Relaxed surfaces of Ta28O33 (Cmmm)

Miller indices refer to the conventional cell with roughly a = 4.2 Å, b = 88.6 Å, c = 4.2 Å. A slab's termination, or an adsorbate's site, needn't be the most stable one. Unless it was free, the lattice is the bulk crystal's, which may come from another functional.

A (010) slab (33 O and 28 Ta atoms), relaxed in r2SCAN:
61
Lattice="4.1505 0 0 0 4.1888 0 0 0 57.0716" pbc="T T F"
O 0 0 7.521
O 2.075 2.094 7.513
Ta 0 2.094 7.652
Ta 0 0 9.565
Ta 2.075 2.094 9.567
O 2.075 0 9.7
O 0 0 11.735
Ta 0 2.094 11.727
O 2.075 2.094 11.714
O 2.075 0 13.755
Ta 0 0 13.869
Ta 2.075 2.094 13.858
Ta 0 2.094 15.804
O 2.075 2.094 15.891
O 0 0 15.995
O 0 2.094 18.054
Ta 0 0 18.247
O 2.075 0 18.157
Ta 2.075 0 20.194
Ta 0 2.094 20.181
O 2.075 2.094 20.308
O 2.075 0 22.328
O 0 2.094 22.308
Ta 0 0 22.386
O 2.075 2.094 24.403
Ta 2.075 0 24.475
Ta 0 2.094 24.478
O 2.075 0 26.511
O 0 2.094 26.507
Ta 0 0 26.625
O 0 0 28.536
Ta 0 0 30.447
O 2.075 0 30.56
O 0 2.094 30.565
Ta 2.075 0 32.596
Ta 0 2.094 32.593
O 2.075 2.094 32.669
Ta 0 0 34.686
O 2.075 0 34.743
O 0 2.094 34.764
O 2.075 2.094 36.764
Ta 2.075 0 36.878
Ta 0 2.094 36.89
Ta 0 0 38.825
O 2.075 0 38.915
O 0 2.094 39.018
O 0 0 41.076
O 2.075 2.094 41.18
Ta 0 2.094 41.267
Ta 0 0 43.202
Ta 2.075 2.094 43.214
O 2.075 0 43.317
O 0 0 45.336
Ta 0 2.094 45.344
O 2.075 2.094 45.357
O 2.075 0 47.372
Ta 0 0 47.507
Ta 2.075 2.094 47.505
Ta 0 2.094 49.42
O 0 0 49.551
O 2.075 2.094 49.558

A (110) slab (99 O and 84 Ta atoms), relaxed in r2SCAN:
183
Lattice="4.1505 0 0 0 44.286 0 0 0 27.2603" pbc="T T F"
O 2.075 31.627 7.546
O 2.075 40.125 7.515
O 0 38.034 7.611
O 2.075 27.515 7.749
O 2.075 35.975 7.698
Ta 0 40.102 7.664
O 0 42.094 7.673
Ta 0 35.924 7.846
Ta 0 31.628 7.944
O 0 33.836 7.886
O 2.075 23.404 7.96
Ta 2.075 29.632 8.037
Ta 0 27.537 8.138
Ta 2.075 25.438 8.248
Ta 0 23.439 8.358
O 2.075 19.09 8.527
O 0 21.238 8.515
O 2.075 10.514 8.607
O 0 16.993 8.633
O 2.075 14.898 8.737
Ta 0 19.132 8.663
O 2.075 6.402 8.863
O 0 12.749 8.946
Ta 0 14.869 8.877
Ta 0 10.532 9.014
Ta 2.075 8.522 9.123
O 2.075 2.293 9.198
Ta 0 6.403 9.255
O 0 0.269 9.43
Ta 2.075 4.32 9.403
Ta 2.075 40.29 9.549
Ta 0 42.678 9.463
Ta 0 2.268 9.604
O 2.075 42.371 9.56
Ta 2.075 36.055 9.744
Ta 0 38.219 9.657
O 2.075 38.176 9.796
O 0 31.904 9.92
Ta 0 34.135 9.892
Ta 0 29.775 9.973
O 2.075 34.035 9.993
O 2.075 29.654 10.077
Ta 0 25.493 10.188
O 0 27.639 10.168
O 2.075 25.628 10.279
O 0 23.366 10.35
Ta 0 21.134 10.53
Ta 0 17.098 10.634
Ta 2.075 19.212 10.582
O 2.075 21.248 10.626
Ta 2.075 14.989 10.793
O 2.075 17.108 10.843
Ta 0 13.07 10.935
O 0 10.827 10.984
O 2.075 12.968 11.047
Ta 0 8.688 11.055
O 2.075 8.551 11.162
O 0 6.573 11.281
Ta 0 4.425 11.363
O 2.075 4.506 11.416
O 0 2.341 11.518
O 0 42.5 11.583
O 2.075 40.422 11.666
Ta 0 40.454 11.719
O 0 38.292 11.795
O 2.075 36.282 11.902
O 2.075 31.895 12.024
Ta 0 36.165 11.966
Ta 0 31.806 12.112
O 0 34.05 12.062
O 2.075 27.747 12.208
Ta 2.075 29.87 12.209
Ta 0 27.754 12.328
O 2.075 23.6 12.443
Ta 2.075 25.634 12.419
Ta 0 23.695 12.518
O 0 21.46 12.686
O 2.075 19.232 12.764
Ta 0 19.342 12.822
O 0 17.216 12.851
Ta 0 15.098 13.033
O 2.075 15.2 12.965
O 2.075 10.821 13.089
O 0 12.975 13.114
Ta 0 10.732 13.164
O 2.075 6.65 13.328
Ta 2.075 8.795 13.277
Ta 0 6.595 13.422
Ta 2.075 4.5 13.538
O 0 0.396 13.63
O 2.075 2.454 13.558
Ta 0 42.742 13.605
Ta 0 2.337 13.656
Ta 2.075 40.578 13.723
O 2.075 42.624 13.702
Ta 0 38.484 13.838
O 2.075 38.429 13.932
Ta 2.075 36.283 13.984
O 0 32.103 14.147
Ta 0 34.346 14.097
Ta 0 29.981 14.228
O 2.075 34.258 14.171
O 2.075 29.878 14.296
Ta 0 25.737 14.438
O 0 27.862 14.409
O 2.075 25.846 14.496
O 0 23.618 14.574
Ta 0 21.383 14.742
Ta 2.075 19.445 14.841
O 2.075 21.479 14.817
Ta 0 17.324 14.932
Ta 0 13.272 15.149
Ta 2.075 15.209 15.052
O 2.075 17.332 15.052
O 0 11.029 15.199
O 2.075 13.183 15.236
Ta 0 8.913 15.294
O 2.075 8.796 15.358
Ta 0 4.624 15.542
O 0 6.787 15.465
O 2.075 4.657 15.595
O 0 2.578 15.677
O 0 42.738 15.742
O 2.075 40.573 15.844
Ta 0 40.653 15.898
O 0 38.505 15.98
O 2.075 36.527 16.098
O 2.075 32.111 16.213
Ta 0 36.39 16.206
Ta 0 32.008 16.325
O 0 34.252 16.276
O 2.075 27.97 16.417
Ta 2.075 30.089 16.467
O 2.075 23.83 16.635
Ta 0 27.98 16.626
Ta 0 23.944 16.73
Ta 2.075 25.867 16.678
O 0 21.712 16.91
O 2.075 19.45 16.982
O 0 17.439 17.093
Ta 0 19.585 17.073
O 2.075 15.424 17.183
O 2.075 11.044 17.268
O 0 13.174 17.34
Ta 0 15.303 17.288
Ta 0 10.943 17.368
O 2.075 6.902 17.464
Ta 2.075 9.023 17.516
Ta 0 6.859 17.603
O 2.075 2.708 17.7
Ta 2.075 4.789 17.712
Ta 0 42.81 17.657
O 0 0.524 17.831
Ta 0 2.4 17.797
Ta 2.075 40.758 17.858
Ta 0 38.675 18.005
Ta 2.075 36.556 18.138
O 2.075 42.786 18.062
Ta 0 34.547 18.247
O 0 32.33 18.314
Ta 0 30.21 18.383
O 2.075 38.676 18.397
O 2.075 30.181 18.524
Ta 0 25.946 18.597
O 0 28.085 18.628
O 0 23.84 18.745
O 2.075 25.988 18.733
O 2.075 34.564 18.653
Ta 0 21.639 18.903
Ta 2.075 19.641 19.013
Ta 0 17.541 19.122
Ta 2.075 15.446 19.223
Ta 0 13.451 19.316
O 2.075 21.674 19.301
Ta 0 9.154 19.414
O 0 11.243 19.374
O 2.075 17.563 19.512
O 0 2.985 19.587
Ta 0 4.976 19.596
O 0 7.045 19.65
O 2.075 9.104 19.563
O 2.075 4.953 19.745
O 2.075 13.452 19.715

A (041) slab (99 O and 84 Ta atoms), relaxed in r2SCAN:
183
Lattice="4.1888 0 0 2.0944 45.0086 0 0 0 26.9267" pbc="T T F"
O 4.189 33.483 7.327
O 4.189 11.911 7.383
O 4.189 22.588 7.546
O 4.189 1.037 7.832
Ta 2.094 11.899 7.834
O 2.094 24.59 7.843
Ta 2.094 33.481 7.777
O 2.094 3.002 7.936
Ta 4.189 24.522 7.947
O 4.189 37.492 8.041
Ta 4.189 3.016 8.077
Ta 4.189 13.821 8.107
O 4.189 15.953 8.12
Ta 4.189 35.384 8.064
O 4.189 26.618 8.217
O 4.189 5.028 8.312
Ta 2.094 37.421 8.411
Ta 2.094 15.842 8.464
O 2.094 28.638 8.638
O 2.094 7.051 8.72
Ta 4.189 28.655 8.762
Ta 4.189 7.112 8.863
Ta 4.189 17.901 8.914
Ta 4.189 39.442 8.867
O 4.189 41.461 8.911
O 4.189 20.01 9.045
O 4.189 30.598 9.108
O 4.189 9.026 9.17
Ta 2.094 41.417 9.288
O 2.094 43.4 9.281
Ta 2.094 19.769 9.377
Ta 4.189 0.249 9.535
O 2.094 21.997 9.531
Ta 4.189 22.256 9.453
O 2.094 32.894 9.595
O 2.094 0.516 9.66
O 2.094 11.32 9.656
Ta 2.094 24.147 9.828
Ta 2.094 2.572 9.923
Ta 2.094 13.38 10.001
Ta 2.094 34.956 9.959
O 4.189 13.477 10.11
O 4.189 35.054 10.06
Ta 4.189 26.228 10.211
Ta 4.189 4.578 10.328
O 2.094 26.197 10.374
O 2.094 37 10.42
O 2.094 4.643 10.458
O 2.094 15.433 10.469
Ta 2.094 28.307 10.648
Ta 2.094 6.74 10.727
Ta 2.094 17.503 10.842
O 4.189 38.981 10.821
Ta 2.094 39.08 10.794
O 4.189 17.385 10.876
Ta 4.189 30.201 11.021
Ta 4.189 8.632 11.114
O 2.094 30.379 11.196
O 2.094 41.124 11.182
O 2.094 8.811 11.27
O 2.094 19.522 11.291
O 4.189 10.85 11.634
O 4.189 21.713 11.573
O 4.189 32.407 11.572
O 4.189 0.111 11.66
Ta 2.094 32.573 11.721
Ta 2.094 11.009 11.793
O 2.094 23.818 11.95
Ta 4.189 2.126 12.032
O 2.094 2.158 12.002
Ta 4.189 23.715 11.975
Ta 4.189 12.916 12.146
Ta 4.189 34.471 12.082
O 4.189 25.812 12.329
O 4.189 4.231 12.414
O 4.189 36.574 12.438
O 4.189 15.021 12.486
Ta 2.094 36.648 12.525
Ta 2.094 15 12.58
O 2.094 27.801 12.734
O 2.094 6.22 12.801
Ta 4.189 27.888 12.8
Ta 4.189 6.324 12.867
Ta 4.189 38.69 12.913
Ta 4.189 17.095 12.971
O 4.189 29.886 13.186
O 4.189 40.7 13.221
O 4.189 8.323 13.255
O 4.189 19.196 13.28
Ta 2.094 40.795 13.299
Ta 2.094 18.985 13.358
O 2.094 42.712 13.463
O 2.094 21.219 13.646
Ta 4.189 21.431 13.569
Ta 2.094 44.629 13.627
O 2.094 10.53 13.741
O 2.094 32.093 13.672
O 4.189 44.724 13.706
Ta 2.094 1.726 14.013
Ta 2.094 23.32 13.956
Ta 2.094 12.527 14.126
Ta 2.094 34.091 14.059
O 4.189 34.196 14.126
O 4.189 12.615 14.193
Ta 4.189 25.416 14.347
Ta 4.189 3.767 14.402
O 2.094 25.395 14.441
O 2.094 3.842 14.489
O 2.094 36.185 14.513
O 2.094 14.604 14.598
Ta 2.094 5.945 14.845
Ta 2.094 27.5 14.781
Ta 2.094 38.29 14.895
O 4.189 38.258 14.924
O 4.189 16.597 14.977
Ta 2.094 16.701 14.951
Ta 4.189 29.407 15.134
Ta 4.189 7.843 15.206
O 2.094 29.566 15.293
O 2.094 40.305 15.267
O 2.094 8.008 15.355
O 2.094 18.702 15.353
O 4.189 20.894 15.636
O 4.189 10.037 15.731
O 4.189 31.604 15.657
O 2.094 44.3 15.745
Ta 2.094 31.784 15.813
Ta 2.094 10.215 15.905
Ta 4.189 1.335 16.133
O 2.094 1.435 16.106
Ta 4.189 22.913 16.085
O 2.094 23.031 16.051
Ta 4.189 33.675 16.199
Ta 4.189 12.109 16.279
O 4.189 3.415 16.507
O 4.189 24.982 16.458
O 4.189 35.773 16.469
O 4.189 14.219 16.552
Ta 2.094 35.838 16.598
Ta 2.094 14.187 16.716
O 2.094 26.939 16.817
O 2.094 5.362 16.867
Ta 4.189 27.035 16.926
Ta 4.189 5.46 16.968
Ta 4.189 37.844 17.004
Ta 4.189 16.269 17.099
O 4.189 7.522 17.331
O 4.189 29.096 17.271
O 4.189 39.9 17.267
O 4.189 18.419 17.396
Ta 2.094 40.166 17.392
Ta 2.094 18.159 17.474
Ta 4.189 20.647 17.55
O 2.094 42.024 17.646
Ta 2.094 44.007 17.639
O 2.094 9.818 17.818
O 2.094 31.39 17.756
O 2.094 20.406 17.882
Ta 2.094 22.515 18.013
O 4.189 43.963 18.016
Ta 2.094 0.974 18.06
Ta 2.094 33.303 18.064
Ta 2.094 11.761 18.164
O 4.189 33.365 18.207
O 4.189 11.778 18.289
Ta 4.189 2.994 18.516
Ta 4.189 24.574 18.462
O 2.094 35.388 18.615
O 2.094 13.798 18.71
O 2.094 24.462 18.807
Ta 2.094 26.594 18.819
Ta 2.094 37.4 18.849
O 2.094 2.924 18.886
Ta 2.094 5.032 18.863
Ta 2.094 15.894 18.98
O 4.189 37.414 18.99
O 4.189 15.825 19.084
Ta 4.189 28.517 19.093
O 2.094 39.379 19.095
Ta 4.189 6.934 19.15
O 2.094 17.827 19.38
O 2.094 28.504 19.544
O 2.094 6.932 19.599

A (130) slab (99 O and 84 Ta atoms), relaxed in r2SCAN:
183
Lattice="4.1505 0 0 0 44.6804 0 0 0 27.9604" pbc="T T F"
O 0 31.943 7.457
O 2.075 29.924 7.731
Ta 0 29.999 7.841
O 0 27.872 8.039
O 2.075 10.716 8.056
O 0 42.709 8.249
O 2.075 25.849 8.333
O 2.075 40.735 8.277
Ta 0 40.721 8.426
Ta 0 10.811 8.507
Ta 0 25.847 8.471
O 2.075 21.54 8.586
O 0 38.668 8.579
O 2.075 6.663 8.716
O 0 23.744 8.735
Ta 2.075 8.791 8.788
O 2.075 36.629 8.87
Ta 0 21.581 8.986
Ta 0 36.582 9.021
Ta 0 6.708 9.106
O 2.075 17.482 9.17
Ta 2.075 19.605 9.274
Ta 0 32.353 9.305
O 0 34.541 9.263
O 2.075 2.621 9.455
Ta 2.075 4.654 9.456
O 2.075 32.399 9.504
Ta 0 17.527 9.572
Ta 2.075 30.367 9.723
O 0 0.641 9.776
Ta 0 2.639 9.848
O 2.075 13.443 9.89
Ta 2.075 15.476 9.872
Ta 0 13.521 10.043
Ta 0 28.23 10.032
Ta 0 43.455 9.974
O 2.075 43.163 10.101
O 2.075 28.275 10.214
Ta 2.075 41.093 10.285
O 0 11.281 10.425
Ta 2.075 26.155 10.362
Ta 0 39.047 10.599
Ta 0 9.145 10.676
Ta 0 24.259 10.688
O 2.075 39.014 10.739
O 2.075 9.019 10.812
O 2.075 24.168 10.811
O 0 22.041 10.928
Ta 2.075 36.894 10.893
O 0 7.071 11.112
Ta 0 19.926 11.187
Ta 0 34.967 11.23
O 2.075 19.818 11.299
Ta 0 4.948 11.409
O 2.075 5.039 11.441
O 2.075 34.918 11.366
O 0 17.83 11.587
O 0 32.814 11.623
O 0 2.886 11.746
Ta 0 15.686 11.82
O 2.075 15.816 11.882
O 2.075 30.632 11.883
Ta 0 30.746 11.912
O 0 13.598 12.134
O 0 43.489 12.104
O 0 28.604 12.189
O 2.075 41.43 12.38
Ta 0 41.459 12.427
Ta 0 11.408 12.548
O 2.075 11.488 12.456
O 2.075 26.584 12.497
Ta 0 26.503 12.573
O 0 39.321 12.714
Ta 2.075 9.494 12.875
O 0 24.397 12.859
O 2.075 22.234 13.017
O 2.075 37.331 13.018
O 2.075 7.365 13.141
Ta 0 22.161 13.108
Ta 0 37.224 13.093
Ta 0 7.319 13.238
Ta 2.075 20.235 13.398
O 0 35.14 13.414
Ta 2.075 5.248 13.548
O 2.075 18.114 13.612
Ta 0 18.116 13.728
Ta 0 32.937 13.679
O 2.075 3.216 13.781
O 2.075 33.035 13.751
Ta 0 3.111 13.873
Ta 2.075 31.014 13.939
O 0 1.178 13.98
Ta 2.075 16.023 14.022
Ta 0 43.926 14.088
O 2.075 14.002 14.21
Ta 0 28.921 14.232
O 2.075 43.821 14.179
Ta 0 14.1 14.281
O 2.075 28.923 14.348
Ta 2.075 41.789 14.412
O 0 11.897 14.547
Ta 2.075 26.801 14.563
Ta 0 39.718 14.723
O 2.075 39.671 14.819
O 2.075 9.706 14.943
Ta 0 9.813 14.867
O 2.075 24.802 14.943
Ta 0 24.876 14.852
O 0 22.639 15.101
Ta 2.075 37.543 15.085
O 0 7.715 15.247
Ta 0 20.534 15.388
Ta 0 35.629 15.412
Ta 0 5.577 15.533
O 2.075 20.453 15.464
O 2.075 35.548 15.505
O 2.075 5.607 15.581
O 0 18.433 15.771
O 0 33.438 15.826
O 0 3.548 15.857
Ta 0 16.291 16.049
O 2.075 16.405 16.078
O 2.075 31.221 16.079
Ta 0 31.351 16.141
O 0 44.15 16.215
O 0 14.223 16.337
O 0 29.206 16.373
O 2.075 41.998 16.519
O 2.075 12.119 16.594
Ta 0 42.088 16.552
Ta 0 12.069 16.73
O 2.075 27.219 16.662
Ta 0 27.111 16.773
O 0 39.966 16.849
O 0 24.996 17.032
Ta 2.075 10.143 17.067
O 2.075 22.869 17.149
O 2.075 38.017 17.148
O 2.075 8.022 17.221
Ta 0 22.777 17.272
Ta 0 37.891 17.284
Ta 0 7.99 17.361
O 0 35.755 17.535
Ta 2.075 20.881 17.599
Ta 2.075 5.944 17.675
O 2.075 18.762 17.747
O 2.075 3.873 17.859
Ta 0 18.807 17.929
Ta 0 33.515 17.918
Ta 0 3.581 17.986
Ta 2.075 31.56 18.088
O 2.075 33.594 18.071
Ta 0 44.397 18.112
O 0 1.715 18.184
Ta 2.075 16.669 18.237
Ta 0 29.51 18.388
O 2.075 14.637 18.456
Ta 2.075 42.383 18.504
O 2.075 44.415 18.506
O 0 12.496 18.697
Ta 0 14.683 18.655
Ta 2.075 27.432 18.686
O 2.075 29.554 18.791
Ta 0 10.455 18.939
Ta 0 40.328 18.854
Ta 0 25.456 18.974
O 2.075 10.407 19.09
O 0 23.293 19.226
Ta 2.075 38.246 19.172
O 2.075 40.373 19.244
O 0 8.368 19.381
O 2.075 25.497 19.374
Ta 0 6.316 19.535
Ta 0 21.19 19.489
Ta 0 36.226 19.454
O 2.075 21.188 19.627
O 0 4.327 19.711
O 2.075 6.301 19.683
O 0 19.165 19.922
O 2.075 36.32 19.904
Ta 0 17.037 20.119
O 2.075 17.113 20.23
O 0 15.093 20.503

A (120) slab (165 O and 140 Ta atoms), relaxed in r2SCAN with the first 129 atoms held:
305
Lattice="4.1505 0 0 0 88.8687 0 0 0 27.0278" pbc="T T F"
O 0 24.035 11.332
O 2.075 68.568 11.322
Ta 0 68.657 11.314
O 0 0.79 11.429
Ta 0 21.791 11.544
O 2.075 21.88 11.536
O 0 66.413 11.526
O 0 43.204 11.62
O 2.075 87.642 11.62
Ta 0 87.756 11.609
Ta 2.075 19.857 11.727
O 2.075 64.179 11.738
Ta 0 64.299 11.726
O 2.075 41.107 11.819
Ta 0 41.184 11.811
Ta 2.075 85.614 11.812
Ta 0 17.727 11.929
O 2.075 17.728 11.929
O 0 62.162 11.929
O 0 39.022 12.016
Ta 0 83.53 12.009
O 2.075 83.476 12.014
Ta 2.075 15.599 12.13
Ta 0 60.025 12.131
O 2.075 60.145 12.12
Ta 0 36.904 12.217
O 2.075 37.029 12.205
Ta 2.075 81.352 12.215
O 2.075 13.576 12.322
Ta 0 13.664 12.314
O 0 57.91 12.331
O 0 34.784 12.417
O 2.075 79.323 12.407
Ta 0 79.414 12.399
O 0 11.427 12.525
Ta 0 55.666 12.544
O 2.075 55.757 12.535
Ta 0 32.548 12.629
O 2.075 32.635 12.621
O 0 77.17 12.611
O 2.075 9.182 12.738
Ta 0 9.307 12.726
Ta 2.075 53.728 12.727
Ta 2.075 30.612 12.812
O 2.075 74.935 12.823
Ta 0 75.055 12.812
O 0 7.189 12.927
Ta 0 51.55 12.934
O 2.075 51.603 12.929
Ta 0 28.484 13.014
O 2.075 28.483 13.014
O 0 72.918 13.014
Ta 0 5.027 13.131
O 2.075 5.104 13.124
Ta 2.075 49.466 13.131
Ta 2.075 26.354 13.216
Ta 0 70.781 13.216
O 2.075 70.901 13.205
O 0 3.007 13.323
Ta 0 47.324 13.334
O 2.075 47.438 13.323
O 2.075 24.331 13.407
Ta 0 24.421 13.399
O 0 68.666 13.417
O 0 45.422 13.514
O 0 22.177 13.611
Ta 0 66.422 13.629
O 2.075 66.512 13.621
O 2.075 43.405 13.705
Ta 0 43.519 13.694
O 0 87.836 13.705
O 2.075 19.942 13.823
Ta 0 20.062 13.811
Ta 2.075 64.489 13.812
Ta 2.075 41.377 13.897
O 2.075 85.739 13.904
Ta 0 85.816 13.896
O 0 17.925 14.014
Ta 0 62.359 14.014
O 2.075 62.36 14.014
O 2.075 39.24 14.099
Ta 0 39.293 14.094
O 0 83.654 14.101
Ta 0 15.788 14.216
O 2.075 15.908 14.205
Ta 2.075 60.231 14.215
Ta 2.075 37.115 14.3
Ta 0 81.536 14.302
O 2.075 81.661 14.29
O 0 13.673 14.416
O 2.075 58.208 14.407
Ta 0 58.295 14.399
O 2.075 35.086 14.493
Ta 0 35.177 14.484
O 0 79.416 14.502
Ta 0 11.429 14.629
O 2.075 11.52 14.62
O 0 56.059 14.61
O 0 32.933 14.696
Ta 0 77.179 14.714
O 2.075 77.267 14.706
Ta 2.075 9.491 14.812
O 2.075 53.814 14.823
Ta 0 53.939 14.811
O 2.075 30.698 14.908
Ta 0 30.818 14.897
Ta 2.075 75.244 14.898
Ta 0 7.313 15.019
O 2.075 7.367 15.014
O 0 51.821 15.012
O 0 28.681 15.099
Ta 0 73.116 15.099
O 2.075 73.115 15.099
Ta 2.075 5.229 15.216
Ta 0 49.659 15.216
O 2.075 49.736 15.209
Ta 0 26.544 15.301
O 2.075 26.664 15.29
Ta 2.075 70.986 15.301
Ta 0 3.087 15.419
O 2.075 3.201 15.408
O 0 47.639 15.408
O 0 24.43 15.502
O 2.075 68.963 15.492
Ta 0 69.052 15.484
O 0 1.185 15.599
Ta 0 22.186 15.714
O 2.075 22.275 15.706
O 0 66.808 15.696
O 2.075 40.63 7.671
O 0 42.591 7.725
Ta 0 40.616 7.808
O 0 38.552 7.85
O 2.075 36.505 8.014
O 2.075 55.293 8.033
O 2.075 32.136 8.098
Ta 0 36.455 8.16
O 0 34.366 8.287
O 2.075 51.196 8.418
O 2.075 28.038 8.512
Ta 0 32.165 8.501
Ta 0 55.357 8.492
Ta 2.075 53.318 8.619
O 0 76.459 8.561
Ta 2.075 30.17 8.69
O 2.075 74.47 8.654
Ta 0 51.215 8.795
O 0 72.407 8.824
Ta 0 74.481 8.762
O 2.075 23.927 8.931
Ta 0 28.078 8.883
O 2.075 47.113 8.885
Ta 2.075 49.143 9.025
O 2.075 70.379 9.017
Ta 2.075 25.973 9.096
O 2.075 66.056 9.168
Ta 0 70.337 9.157
Ta 0 23.965 9.329
O 0 45.118 9.318
Ta 0 47.105 9.313
O 0 68.248 9.304
O 0 21.756 9.5
Ta 0 43.251 9.497
O 2.075 61.964 9.543
O 2.075 42.973 9.595
Ta 0 66.075 9.557
O 2.075 19.611 9.664
Ta 2.075 40.9 9.697
Ta 2.075 64.085 9.723
Ta 0 19.664 9.785
O 2.075 85.263 9.776
O 0 87.199 9.791
O 0 17.537 9.898
Ta 0 38.832 9.894
Ta 0 61.973 9.909
Ta 0 85.25 9.873
O 2.075 38.798 10.009
O 0 83.208 9.959
O 2.075 15.45 10.057
Ta 2.075 36.678 10.057
O 2.075 57.879 10.075
Ta 2.075 59.913 10.109
O 2.075 11.069 10.179
Ta 0 15.421 10.184
Ta 0 57.959 10.201
O 2.075 81.188 10.158
O 0 13.298 10.303
Ta 0 34.765 10.285
Ta 0 81.141 10.291
O 2.075 34.666 10.382
O 0 55.698 10.438
Ta 0 76.902 10.39
O 0 79.067 10.404
O 0 32.543 10.459
Ta 0 53.545 10.54
O 2.075 76.874 10.521
O 2.075 6.951 10.555
Ta 0 11.103 10.561
Ta 0 30.416 10.64
Ta 2.075 9.089 10.728
O 2.075 30.28 10.728
O 2.075 53.395 10.654
Ta 2.075 74.821 10.673
O 0 51.441 10.82
Ta 0 6.934 10.93
O 0 28.283 10.9
Ta 0 72.692 10.86
O 2.075 2.822 11.036
Ta 0 49.305 10.997
O 2.075 49.403 11.029
O 2.075 72.701 10.998
Ta 2.075 4.869 11.133
Ta 0 26.142 11.052
O 2.075 26.284 11.114
Ta 2.075 70.578 11.063
O 0 47.221 11.236
Ta 0 2.763 11.412
Ta 0 88.08 15.616
O 0 43.622 15.792
O 2.075 64.559 15.914
Ta 2.075 85.974 15.894
O 2.075 18.142 16.03
Ta 2.075 20.265 15.965
O 2.075 41.44 15.999
Ta 0 41.538 16.031
Ta 0 64.701 15.976
O 2.075 88.021 15.992
O 0 62.56 16.128
Ta 0 83.909 16.098
Ta 0 18.151 16.168
O 0 39.402 16.208
O 2.075 60.563 16.3
Ta 2.075 81.754 16.3
Ta 2.075 16.022 16.355
O 2.075 37.448 16.373
Ta 0 60.427 16.388
O 2.075 13.969 16.506
Ta 0 37.298 16.488
Ta 0 79.74 16.467
O 2.075 83.892 16.473
O 0 11.776 16.623
Ta 0 13.941 16.638
O 0 35.145 16.59
O 2.075 56.177 16.646
O 0 58.3 16.569
Ta 0 9.702 16.737
Ta 0 56.078 16.743
O 0 77.545 16.725
Ta 0 32.884 16.827
Ta 0 75.422 16.843
O 2.075 79.774 16.849
O 2.075 9.655 16.87
Ta 2.075 30.93 16.919
O 2.075 32.964 16.953
O 2.075 52.045 17.019
Ta 2.075 54.165 16.97
O 2.075 75.393 16.971
O 0 7.635 17.069
Ta 0 28.87 17.119
Ta 0 52.011 17.134
O 0 73.306 17.13
O 0 3.644 17.237
Ta 0 5.593 17.155
Ta 0 71.179 17.242
O 2.075 5.58 17.251
Ta 2.075 26.758 17.305
Ta 2.075 49.943 17.33
O 2.075 47.87 17.433
O 2.075 71.232 17.364
Ta 0 24.768 17.471
O 2.075 28.879 17.485
Ta 0 47.592 17.531
O 0 69.087 17.527
O 0 22.595 17.724
Ta 0 43.738 17.714
O 0 45.725 17.71
Ta 0 66.878 17.699
Ta 0 20.506 17.871
O 2.075 24.787 17.859
Ta 2.075 64.87 17.931
O 2.075 20.464 18.011
Ta 2.075 41.7 18.003
O 2.075 43.73 18.142
Ta 0 62.765 18.145
O 2.075 66.916 18.097
O 0 18.436 18.204
Ta 0 39.628 18.232
Ta 0 16.362 18.266
Ta 2.075 60.673 18.338
O 2.075 16.373 18.374
Ta 2.075 37.525 18.409
O 0 14.384 18.467
Ta 0 35.486 18.536
Ta 0 58.678 18.527
O 2.075 62.805 18.516
O 2.075 39.647 18.61
O 0 56.477 18.741
Ta 0 54.388 18.867
O 2.075 58.707 18.93
O 2.075 35.55 18.995
O 2.075 54.338 19.013
Ta 0 50.227 19.22
O 0 52.291 19.177
O 0 48.252 19.303
O 2.075 50.213 19.357
